Relaxed structures from a DFT study of Zr(NEtMe)4 adsorbed on bare CoSi2(111), ending in a Si-Co-Si trilayer

They can include metastable forms and reference structures, such as a clean host or a free molecule. Learned potentials proposed many of the starting structures, and made any amorphous part.

A slab (C12Co27H32N4Si54Zr), relaxed in r2SCAN+rVV10 with the first 27 atoms held:
130
Lattice="11.2586 0 0 -5.6293 9.7502 0 0 0 32" pbc="T T F"
Si 0 0 5
Si 3.753 0 5
Si 7.506 0 5
Si -1.876 3.25 5
Si 1.876 3.25 5
Si 5.629 3.25 5
Si -3.753 6.5 5
Si 0 6.5 5
Si 3.753 6.5 5
Co 0 2.167 5.766
Co 3.753 2.167 5.766
Co 7.506 2.167 5.766
Co -1.876 5.417 5.766
Co 1.876 5.417 5.766
Co 5.629 5.417 5.766
Co -3.753 8.667 5.766
Co 0 8.667 5.766
Co 3.753 8.667 5.766
Si 1.876 1.083 6.532
Si 5.629 1.083 6.532
Si 9.382 1.083 6.532
Si 0 4.333 6.532
Si 3.753 4.333 6.532
Si 7.506 4.333 6.532
Si -1.876 7.583 6.532
Si 1.876 7.583 6.532
Si 5.629 7.583 6.532
Si 0.019 2.175 8.045
Si 3.757 2.172 8.039
Si 7.488 2.172 8.045
Si -1.875 5.421 8.047
Si 1.885 5.413 8.039
Si 5.626 5.412 8.038
Si 3.757 8.646 8.044
Si -3.743 8.662 8.047
Si 0 8.662 8.048
Co 1.893 1.08 8.849
Co 9.385 1.08 8.806
Co 0.009 4.343 8.845
Co 3.757 4.332 8.84
Co 7.503 4.339 8.846
Co -1.872 7.582 8.841
Co 1.879 7.573 8.844
Co 5.643 7.57 8.847
Co 5.62 1.077 8.851
Si -1.872 3.255 9.528
Si -5.619 9.743 9.525
Si 1.873 9.743 9.543
Si 5.627 3.249 9.621
Si 1.886 3.252 9.618
Si -3.742 6.499 9.633
Si 0.002 6.503 9.625
Si 3.759 6.492 9.622
Si -1.873 9.74 9.639
Si 9.381 1.079 11.077
Si 3.763 4.33 11.123
Si 0.013 4.378 11.144
Si 7.504 4.367 11.147
Si -1.868 7.583 11.118
Si 1.861 7.562 11.143
Si 5.672 7.554 11.147
Si 1.918 1.066 11.152
Si 5.593 1.056 11.155
Co 7.517 0 11.815
Co 11.252 0.006 11.79
Co 9.386 3.24 11.793
Co 5.634 3.244 11.912
Co 1.88 3.251 11.909
Co 3.765 6.5 11.916
Co -3.687 6.523 11.968
Co -0.041 6.543 11.959
Co -1.883 9.677 11.978
Si -0.003 2.174 12.401
Si 7.513 2.158 12.417
Si 3.759 8.666 12.422
Si 3.754 2.169 12.544
Si 1.893 5.418 12.53
Si 5.63 5.41 12.543
Si -1.856 5.341 12.648
Si -3.84 8.693 12.663
Si 0.075 8.7 12.688
H 7.511 4.427 14.299
H 2.01 1.032 14.426
N -1.823 5.247 14.512
Zr -1.908 7.565 14.458
N -3.918 8.708 14.529
H 6.346 1.061 14.612
H 1.517 7.252 14.582
N 0.085 8.781 14.561
H 10.749 0.595 14.743
H 0.255 5.465 14.679
H 4.619 0.827 14.819
H -0.279 3.801 14.755
H 6.664 6.74 14.876
H 5.384 7.935 14.877
H 2.731 9.491 14.918
H 9.023 2.511 14.954
C 1.608 0.313 15.145
C 5.595 0.411 15.074
C 8.253 4.534 15.094
C -0.527 4.818 15.072
C 6.422 7.76 15.181
C 1.166 8.028 15.268
C 0.203 0.723 15.56
C 8.543 3.165 15.685
C 2.358 8.858 15.725
H 0.22 1.783 15.825
H 7.79 5.164 15.857
H 2.242 0.352 16.032
H 7.591 2.707 15.964
H 3.162 8.177 16.012
H 0.716 7.524 16.133
H 5.731 0.434 16.153
H -0.511 4.875 16.158
H 6.519 7.843 16.264
H 11.104 0.167 16.429
H 9.169 3.211 16.579
N -1.947 7.415 16.573
H -1.71 9.513 16.585
H 2.129 9.487 16.587
H -1.942 5.392 17.132
C -1.783 8.677 17.272
C -2.062 6.37 17.585
H 7.038 6.13 17.715
H -0.866 8.68 17.885
H -2.622 8.904 17.944
H -1.23 6.477 18.302
C -3.375 6.351 18.37
H -3.576 7.297 18.873
H 7.924 5.574 19.137

The free adsorbate (C12H32N4Zr), relaxed in r2SCAN+rVV10:
49
C12H32N4Zr
Zr -0.024 0.362 0.053
C -2.748 2.654 -2.249
C -1.969 2.751 -0.939
N -1.706 1.472 -0.313
C -2.883 0.8 0.203
H -2.218 2.017 -2.96
H -3.744 2.237 -2.096
H -2.871 3.643 -2.697
H -2.518 3.404 -0.241
H -1.008 3.238 -1.129
H -2.594 -0.124 0.73
H -3.423 1.422 0.933
H -3.595 0.5 -0.577
C 0.502 -2.397 2.802
C 1.122 -1.06 2.407
N 0.163 -0.022 2.065
C -0.589 0.481 3.191
H -0.124 -2.771 1.99
H -0.116 -2.303 3.697
H 1.278 -3.137 3.011
H 1.785 -0.703 3.212
H 1.778 -1.226 1.539
H -1.231 -0.279 3.658
H -1.235 1.302 2.872
H 0.078 0.869 3.975
C -1.829 -3.232 -0.924
C -1.281 -1.991 -1.626
N -0.098 -1.425 -1.005
C 1.082 -2.25 -1.17
H -2.091 -2.999 0.111
H -1.097 -4.041 -0.913
H -2.724 -3.601 -1.431
H -1.065 -2.241 -2.679
H -2.063 -1.223 -1.652
H 1.977 -1.699 -0.863
H 1.226 -2.535 -2.224
H 1.055 -3.179 -0.582
C 4.114 0.948 -0.015
C 2.853 1.773 0.238
N 1.693 1.336 -0.513
C 1.784 1.568 -1.942
H 4.941 1.312 0.597
H 4.428 0.999 -1.059
H 3.94 -0.101 0.234
H 3.066 2.83 0.012
H 2.603 1.725 1.301
H 2.59 1 -2.426
H 1.939 2.633 -2.172
H 0.851 1.266 -2.437

A slab (C12Co27H32N4Si54Zr), relaxed in rev-vdW-DF2 with the first 27 atoms held:
130
Lattice="11.3464 0 0 -5.6732 9.8263 0 0 0 32.2496" pbc="T T F"
Si 0 0 5.039
Si 3.782 0 5.039
Si 7.564 0 5.039
Si -1.891 3.275 5.039
Si 1.891 3.275 5.039
Si 5.673 3.275 5.039
Si -3.782 6.551 5.039
Si 0 6.551 5.039
Si 3.782 6.551 5.039
Co 0 2.184 5.811
Co 3.782 2.184 5.811
Co 7.565 2.184 5.811
Co -1.891 5.459 5.811
Co 1.891 5.459 5.811
Co 5.673 5.459 5.811
Co -3.782 8.735 5.811
Co 0 8.735 5.811
Co 3.782 8.735 5.811
Si 1.891 1.091 6.583
Si 5.673 1.091 6.583
Si 9.455 1.091 6.583
Si 0 4.367 6.583
Si 3.782 4.367 6.583
Si 7.564 4.367 6.583
Si -1.891 7.642 6.583
Si 1.891 7.642 6.583
Si 5.673 7.642 6.583
Si 0.02 2.192 8.109
Si 3.787 2.19 8.101
Si 7.544 2.189 8.108
Si -1.889 5.461 8.112
Si 1.901 5.455 8.1
Si 5.669 5.452 8.101
Si -3.773 8.731 8.111
Si 0.001 8.731 8.112
Si 3.786 8.713 8.106
Co 1.909 1.089 8.921
Co 5.662 1.086 8.923
Co 9.457 1.089 8.873
Co 0.011 4.377 8.916
Co 3.786 4.365 8.912
Co 7.56 4.372 8.916
Co -1.886 7.641 8.909
Co 1.894 7.631 8.914
Co 5.686 7.628 8.916
Si -1.886 3.279 9.611
Si -5.665 9.82 9.604
Si 1.888 9.819 9.627
Si 1.902 3.277 9.703
Si 5.67 3.273 9.707
Si -3.772 6.548 9.711
Si 3.788 6.541 9.704
Si 0.005 6.553 9.707
Si -1.887 9.817 9.724
Si 1.938 1.076 11.244
Si 5.633 1.066 11.248
Si 9.451 1.09 11.165
Si 0.016 4.413 11.236
Si 3.792 4.363 11.214
Si 7.557 4.401 11.237
Si -1.882 7.641 11.201
Si 1.878 7.619 11.232
Si 5.715 7.612 11.236
Co 11.34 0.008 11.883
Co 9.456 3.271 11.893
Co 1.898 9.825 11.916
Co 1.897 3.276 12.011
Co 5.676 3.269 12.014
Co 3.795 6.551 12.014
Co -3.71 6.578 12.065
Co -0.047 6.598 12.059
Co -1.897 9.741 12.087
Si -0.008 2.192 12.535
Si 7.573 2.173 12.557
Si 3.789 8.739 12.555
Si 3.783 2.183 12.683
Si 1.907 5.462 12.662
Si 5.674 5.453 12.674
Si -1.873 5.388 12.766
Si -3.874 8.76 12.774
Si 0.078 8.763 12.813
H 7.564 4.488 14.4
H 2.014 1.032 14.507
N -1.843 5.299 14.644
Zr -1.929 7.635 14.582
H 0.255 5.418 14.735
H 1.468 7.253 14.721
N -3.954 8.774 14.651
N 0.081 8.836 14.7
H 6.465 1.023 14.76
H 10.843 0.63 14.903
H 4.711 0.851 14.914
H -0.364 3.775 14.902
H 6.665 6.81 14.957
H 5.407 8.047 14.998
H 9.02 2.546 15.119
H 2.782 9.441 15.053
C 5.67 0.399 15.206
C 8.298 4.602 15.215
C -0.551 4.824 15.185
C 1.631 0.317 15.253
C 6.45 7.835 15.292
C 1.141 8.048 15.411
C 0.237 0.739 15.709
C 8.554 3.235 15.839
C 2.362 8.84 15.873
H 0.276 1.803 15.989
H 7.819 5.254 15.962
H 2.299 0.375 16.124
H 7.581 2.807 16.128
H 3.136 8.126 16.195
H 5.776 0.428 16.297
H -0.49 4.923 16.277
H 0.67 7.557 16.284
H 6.552 7.889 16.385
H 11.239 0.174 16.588
H 9.183 3.284 16.741
N -1.969 7.514 16.709
H 2.143 9.504 16.722
H -1.721 9.624 16.752
H -1.946 5.472 17.228
C -1.821 8.772 17.429
C -2.067 6.446 17.705
H 7.109 6.209 17.859
H -0.916 8.761 18.076
H -2.683 8.995 18.087
H -1.22 6.544 18.419
C -3.373 6.404 18.512
H -3.563 7.338 19.058
H 8.024 5.593 19.255

A slab (C12Co27H32N4Si54Zr), relaxed in vdW-DF2 with the first 27 atoms held:
130
Lattice="11.6053 0 0 -5.8027 10.0505 0 0 0 32.9856" pbc="T T F"
Si 0 0 5.154
Si 3.869 0 5.154
Si 7.737 0 5.154
Si -1.934 3.35 5.154
Si 1.934 3.35 5.154
Si 5.802 3.35 5.154
Si -3.869 6.7 5.154
Si 0 6.7 5.154
Si 3.869 6.7 5.154
Co 0 2.234 5.944
Co 3.869 2.234 5.944
Co 7.737 2.234 5.944
Co -1.934 5.584 5.944
Co 1.934 5.584 5.944
Co 5.802 5.584 5.944
Co -3.869 8.934 5.944
Co 0 8.934 5.944
Co 3.869 8.934 5.944
Si 1.934 1.116 6.733
Si 5.802 1.116 6.733
Si 9.671 1.116 6.733
Si 0 4.466 6.733
Si 3.869 4.466 6.733
Si 7.737 4.466 6.733
Si -1.934 7.817 6.733
Si 1.934 7.817 6.733
Si 5.802 7.817 6.733
Si 0.029 2.246 8.3
Si 3.878 2.241 8.278
Si 7.713 2.24 8.296
Si -1.93 5.588 8.29
Si 1.946 5.582 8.278
Si 5.802 5.579 8.28
Si -3.853 8.932 8.29
Si 0.006 8.93 8.287
Si 3.877 8.912 8.295
Co 1.966 1.109 9.137
Co 5.786 1.103 9.139
Co 9.673 1.117 9.083
Co 0.011 4.487 9.133
Co 3.875 4.467 9.107
Co 7.737 4.481 9.126
Co -1.923 7.817 9.091
Co 1.933 7.806 9.121
Co 5.83 7.803 9.13
Si -5.793 10.048 9.831
Si -1.93 3.357 9.851
Si 1.951 3.355 9.917
Si 5.8 3.35 9.921
Si 3.877 6.691 9.914
Si 1.934 10.044 9.871
Si -3.849 6.7 9.975
Si 0.008 6.708 9.975
Si -1.927 10.036 10.001
Si 9.674 1.125 11.448
Si -1.917 7.811 11.396
Si 2.012 1.099 11.531
Si 5.75 1.082 11.535
Si 0.031 4.538 11.522
Si 3.887 4.467 11.469
Si 7.729 4.514 11.513
Si 1.927 7.789 11.502
Si 5.87 7.779 11.522
Co 0.016 0.01 12.168
Co -1.925 3.373 12.194
Co 1.936 10.049 12.22
Co 5.805 3.342 12.264
Co 1.956 3.357 12.263
Co 3.894 6.701 12.259
Co -3.749 6.746 12.399
Co -0.065 6.785 12.402
Co -1.936 9.907 12.447
Si -0.001 2.252 12.842
Si 7.755 2.23 12.877
Si 3.881 8.943 12.859
Si 3.873 2.216 13.009
Si 1.952 5.601 12.979
Si 5.816 5.58 12.986
Si -1.897 5.522 13.176
Si -3.979 8.956 13.181
Si 0.105 8.974 13.235
H 7.773 4.647 14.897
H 2.072 1.001 15.042
Zr -1.961 7.839 15.029
N -1.863 5.425 15.089
N -4.084 8.961 15.091
H 0.253 5.489 15.206
H 1.445 7.412 15.246
N 0.121 9.061 15.154
H 11.115 0.685 15.315
H 6.702 1.008 15.281
H 4.946 0.9 15.36
H -0.404 3.87 15.379
H 6.758 6.995 15.402
H 5.526 8.243 15.473
H 2.899 9.525 15.492
H 9.176 2.653 15.615
C -0.562 4.918 15.645
C 1.631 0.285 15.737
C 5.87 0.418 15.678
C 8.513 4.742 15.692
C 6.561 8.01 15.741
C 1.167 8.242 15.897
C 0.217 0.75 16.142
C 8.738 3.357 16.325
C 2.445 8.991 16.327
H 0.281 1.798 16.448
H 8.073 5.401 16.442
H 2.243 0.288 16.637
H 7.763 2.963 16.626
H -0.512 5.021 16.728
H 3.168 8.255 16.688
H 5.928 0.43 16.765
H 0.688 7.817 16.787
H 6.676 8.053 16.826
H 11.43 0.18 16.987
H 2.257 9.701 17.136
H 9.371 3.399 17.215
N -1.99 7.785 17.2
H -1.782 9.908 17.253
H -1.921 5.741 17.728
C -1.845 9.062 17.929
C -2.055 6.701 18.209
H 7.38 6.446 18.39
H -0.93 9.063 18.546
H -2.689 9.26 18.603
H -1.21 6.816 18.91
C -3.364 6.631 19.036
H -3.551 7.547 19.597
H -3.298 5.81 19.756
